Relaxed structures from a DFT study of Al(CH3CH(CH2)CH3)3 adsorbed on Al/Ni-terminated NiAl(110) precovered with 7.3 CO per nm²

They can include metastable forms and reference structures, such as a clean host or a free molecule. Learned potentials proposed many of the starting structures, and made any amorphous part.

A slab (Al57C24H27Ni56O12), relaxed in rev-vdW-DF2 with the first 56 atoms held:
176
Lattice="14.112 0 0 -4.704 11.6418 0 0 0 27.5" pbc="T T F"
Ni 0 0 6
Ni 7.056 0 6
Al 4.704 0.832 6
Al 11.76 0.832 6
Ni 2.352 1.663 6
Ni 9.408 1.663 6
Al 0 2.495 6
Al 7.056 2.495 6
Ni 4.704 3.326 6
Ni 11.76 3.326 6
Al 2.352 4.158 6
Al 9.408 4.158 6
Ni 0 4.989 6
Ni 7.056 4.989 6
Al -2.352 5.821 6
Al 4.704 5.821 6
Ni 2.352 6.652 6
Ni 9.408 6.652 6
Al 0 7.484 6
Al 7.056 7.484 6
Ni -2.352 8.316 6
Ni 4.704 8.316 6
Al 2.352 9.147 6
Al 9.408 9.147 6
Ni 0 9.979 6
Ni 7.056 9.979 6
Al -2.352 10.81 6
Al 4.704 10.81 6
Ni 3.528 0 8.037
Ni 10.584 0 8.037
Al 1.176 0.832 8.037
Al 8.232 0.832 8.037
Ni 5.88 1.663 8.037
Ni 12.936 1.663 8.037
Al 3.528 2.495 8.037
Al 10.584 2.495 8.037
Ni 1.176 3.326 8.037
Ni 8.232 3.326 8.037
Al -1.176 4.158 8.037
Al 5.88 4.158 8.037
Ni 3.528 4.989 8.037
Ni 10.584 4.989 8.037
Al 1.176 5.821 8.037
Al 8.232 5.821 8.037
Ni -1.176 6.652 8.037
Ni 5.88 6.652 8.037
Al 3.528 7.484 8.037
Al 10.584 7.484 8.037
Ni 1.176 8.316 8.037
Ni 8.232 8.316 8.037
Al -1.176 9.147 8.037
Al 5.88 9.147 8.037
Ni -3.528 9.979 8.037
Ni 3.528 9.979 8.037
Al 1.176 10.81 8.037
Al 8.232 10.81 8.037
Al 4.725 0.84 10.04
Ni 9.399 1.62 10.049
Ni 2.368 1.699 10.04
Al 7.033 2.477 10.046
Al 9.392 4.158 10.047
Ni 2.363 6.662 10.046
Ni 4.702 8.322 10.024
Ni 0.033 0.019 10.087
Al 11.764 0.824 10.073
Al -0.002 2.504 10.075
Ni 4.673 3.344 10.088
Ni 11.732 3.315 10.081
Al 2.345 4.161 10.075
Ni -0.023 5.001 10.058
Ni 7.031 5.001 10.064
Al 4.712 5.817 10.076
Al 11.739 5.816 10.078
Al -0.007 7.495 10.061
Al 7.059 7.471 10.076
Al 2.358 9.151 10.074
Al 9.424 9.161 10.085
Ni 0.031 9.969 10.073
Ni 7.063 9.96 10.069
Al -2.334 10.809 10.053
Al 4.704 10.806 10.082
Ni 2.37 11.61 10.086
Ni 9.422 6.679 10.166
Ni -2.364 8.299 10.177
Ni 3.585 0.047 11.961
Ni 8.19 3.282 11.957
Al -1.198 4.142 12.033
Al 1.183 5.828 12
Al 3.566 7.478 12.015
Al 5.853 9.125 12.029
Al 8.239 10.844 12.033
Al 1.246 0.907 12.071
Ni 5.857 1.634 12.057
Al 10.524 2.435 12.068
Al 8.21 5.771 12.109
Ni -1.165 6.634 12.15
Al -1.131 9.193 12.128
Al 8.17 0.859 12.188
Ni 12.944 1.667 12.191
Al 3.564 2.473 12.22
Ni 1.173 3.38 12.209
Al 5.901 4.083 12.157
Ni 10.521 4.884 12.175
Ni 3.537 4.991 12.159
Ni 5.898 6.609 12.221
Al 10.575 7.495 12.23
Ni 1.217 8.302 12.158
Ni 8.189 8.371 12.162
Ni 3.515 9.97 12.194
Ni -3.46 10.098 12.187
Al 1.161 10.846 12.216
Ni 5.857 11.613 12.197
C 0.994 3.642 13.949
C 10.659 4.595 13.91
C 3.406 5.318 13.893
C -1.053 6.365 13.897
C 1.367 7.91 13.874
C 7.983 8.761 13.88
C 3.667 9.714 13.939
C -3.572 10.449 13.914
C 12.974 1.646 13.961
C 5.97 6.654 13.989
C 5.918 11.554 13.963
C 10.491 7.506 14.25
H 3.281 2.498 14.819
H 0.74 10.016 14.791
Al 5.532 1.043 14.911
H 8.852 2.495 14.863
H 6.875 3.96 14.948
H -0.849 10.757 14.856
O 10.764 4.417 15.049
O 3.322 5.564 15.017
O -0.978 6.18 15.036
O 1.469 7.645 14.995
O 7.849 9.013 15.003
O -3.651 10.69 15.044
O 13.001 1.637 15.116
O 0.874 3.826 15.083
O 6.011 6.7 15.142
O 3.783 9.514 15.071
O 5.959 11.503 15.116
H 4.71 3.435 15.26
C 0.167 10.809 15.298
C 4.213 2.466 15.419
O 10.43 7.513 15.393
H 7.921 0.372 15.646
C 7.321 1.29 15.772
C 8.254 2.504 15.802
C 7.497 3.829 15.849
H 8.182 4.689 15.92
H 2.628 0.523 16.519
H -0.703 8.429 16.491
H 1.677 2.013 16.674
H 6.827 3.867 16.724
H -1.965 9.671 16.706
H 6.905 1.188 16.804
C 0.086 10.438 16.81
C 3.812 2.326 16.918
H 1.768 9.051 16.949
H 9.792 1.464 16.963
C 9.218 2.4 16.993
H 9.927 3.239 17.03
C -0.969 9.347 17.039
C 2.551 1.471 17.067
H 2.765 4.225 17.163
H 2.22 10.736 17.269
C 1.425 9.99 17.404
H -0.241 11.325 17.378
H 4.634 1.819 17.463
H 4.506 4.321 17.509
C 3.614 3.683 17.604
H 8.641 2.406 17.933
H 2.348 1.236 18.123
H -1.04 9.086 18.108
H 1.315 9.812 18.485
H 3.406 3.546 18.677

A slab (Al57C24H27Ni56O12), relaxed in rev-vdW-DF2 with the first 56 atoms held:
176
Lattice="14.112 0 0 -4.704 11.6418 0 0 0 27.5" pbc="T T F"
Ni 0 0 6
Ni 7.056 0 6
Al 4.704 0.832 6
Al 11.76 0.832 6
Ni 2.352 1.663 6
Ni 9.408 1.663 6
Al 0 2.495 6
Al 7.056 2.495 6
Ni 4.704 3.326 6
Ni 11.76 3.326 6
Al 2.352 4.158 6
Al 9.408 4.158 6
Ni 0 4.989 6
Ni 7.056 4.989 6
Al -2.352 5.821 6
Al 4.704 5.821 6
Ni 2.352 6.652 6
Ni 9.408 6.652 6
Al 0 7.484 6
Al 7.056 7.484 6
Ni -2.352 8.316 6
Ni 4.704 8.316 6
Al 2.352 9.147 6
Al 9.408 9.147 6
Ni 0 9.979 6
Ni 7.056 9.979 6
Al -2.352 10.81 6
Al 4.704 10.81 6
Ni 3.528 0 8.037
Ni 10.584 0 8.037
Al 1.176 0.832 8.037
Al 8.232 0.832 8.037
Ni 5.88 1.663 8.037
Ni 12.936 1.663 8.037
Al 3.528 2.495 8.037
Al 10.584 2.495 8.037
Ni 1.176 3.326 8.037
Ni 8.232 3.326 8.037
Al -1.176 4.158 8.037
Al 5.88 4.158 8.037
Ni 3.528 4.989 8.037
Ni 10.584 4.989 8.037
Al 1.176 5.821 8.037
Al 8.232 5.821 8.037
Ni -1.176 6.652 8.037
Ni 5.88 6.652 8.037
Al 3.528 7.484 8.037
Al 10.584 7.484 8.037
Ni 1.176 8.316 8.037
Ni 8.232 8.316 8.037
Al -1.176 9.147 8.037
Al 5.88 9.147 8.037
Ni -3.528 9.979 8.037
Ni 3.528 9.979 8.037
Al 1.176 10.81 8.037
Al 8.232 10.81 8.037
Ni 0.005 -0.001 9.992
Al 11.746 0.821 10.046
Al 0.022 2.503 10.049
Ni 11.762 3.329 9.999
Al 9.388 4.152 10.048
Al -2.339 5.835 10.049
Ni 9.395 6.663 10.007
Al 4.709 0.831 10.088
Ni 2.352 1.639 10.096
Ni 9.417 1.67 10.104
Al 7.063 2.498 10.088
Ni 4.708 3.326 10.072
Al 2.347 4.148 10.087
Ni -0.011 4.98 10.096
Ni 7.055 5.008 10.097
Al 4.702 5.818 10.089
Ni 2.35 6.648 10.094
Al 0.001 7.476 10.09
Al 7.051 7.492 10.089
Ni -2.35 8.316 10.107
Ni 4.697 8.317 10.054
Al 2.351 9.145 10.095
Al 9.414 9.151 10.096
Ni 0.004 9.979 10.061
Ni 7.063 9.98 10.097
Al -2.351 10.795 10.094
Al 4.703 10.817 10.088
Ni 2.348 11.638 10.097
Ni 12.946 1.656 11.933
Ni 10.579 4.99 11.935
Al 1.126 0.775 12.081
Al 8.251 0.848 12.09
Al 3.523 2.499 12.069
Al 10.654 2.537 12.097
Al -1.233 4.11 12.105
Al 5.894 4.149 12.079
Al 1.154 5.78 12.084
Al 8.28 5.859 12.094
Al 10.533 7.428 12.087
Al 3.553 7.479 12.078
Al -1.13 9.126 12.094
Al 5.849 9.163 12.069
Al 1.16 10.798 12.101
Al 8.291 10.86 12.08
Ni 3.498 0.016 12.206
Ni 10.644 0.054 12.211
Ni 5.911 1.672 12.225
Ni 1.11 3.26 12.228
Ni 8.311 3.366 12.218
Ni 3.5 4.971 12.226
Ni -1.232 6.594 12.22
Ni 5.913 6.628 12.223
Ni 1.188 8.26 12.237
Ni 8.185 8.398 12.21
Ni 3.53 10.007 12.24
Ni -3.466 9.88 12.264
C 7.968 8.699 13.939
C 10.765 0.17 13.973
C 3.35 0.252 13.953
C 5.963 1.728 13.994
C 0.976 3.102 13.984
C 8.499 3.454 13.975
C 3.414 4.967 13.995
C -1.389 6.507 13.98
C 5.98 6.5 13.988
C 1.271 8.079 13.995
C -3.285 9.609 13.989
C 3.557 10.047 14.01
O 10.847 0.259 15.12
O 3.232 0.416 15.091
O 6.01 1.786 15.146
O 0.876 2.983 15.129
O 8.64 3.519 15.119
O 3.343 4.954 15.148
O -1.504 6.435 15.128
O 6.032 6.421 15.139
O 1.324 7.942 15.141
O 7.819 8.898 15.068
O -3.162 9.426 15.135
O 3.592 10.075 15.164
H 9.346 11.533 16.047
H 8.759 7.041 16.423
H -0.617 9.53 16.372
H 12.934 2.065 16.755
H 8.13 10.651 16.973
C 9.14 11.094 17.046
H 5.246 0.002 17.055
H 1.616 10.229 17.23
H 11.092 7.254 17.317
H 9.947 5.053 17.357
Al -3.589 9.704 17.433
C 8.953 6.997 17.512
C -0.518 9.768 17.452
H 8.192 4.943 17.646
C 0.692 10.701 17.601
H -1.818 11.505 17.606
H 11.754 1.204 17.771
C 12.764 1.644 17.758
C 10.246 7.773 17.808
C 9.101 5.517 17.887
H 0.679 7.984 17.851
H 7.574 8.648 17.932
C -1.813 10.451 17.935
H 6.826 7.036 18.021
C 13.815 0.579 18.094
H 0.692 1.076 18.103
H -1.068 7.732 18.066
C 7.745 7.604 18.23
C -0.252 8.457 18.196
H 12.782 2.475 18.482
H 0.846 10.954 18.663
H 10.469 7.673 18.893
H 9.29 5.415 18.969
H -1.784 10.501 19.043
H 7.907 7.589 19.322
H -0.149 8.652 19.276
C 13.563 0.01 19.494
H 7.896 11.115 19.525
H 9.647 10.94 19.798
H 13.531 0.802 20.258
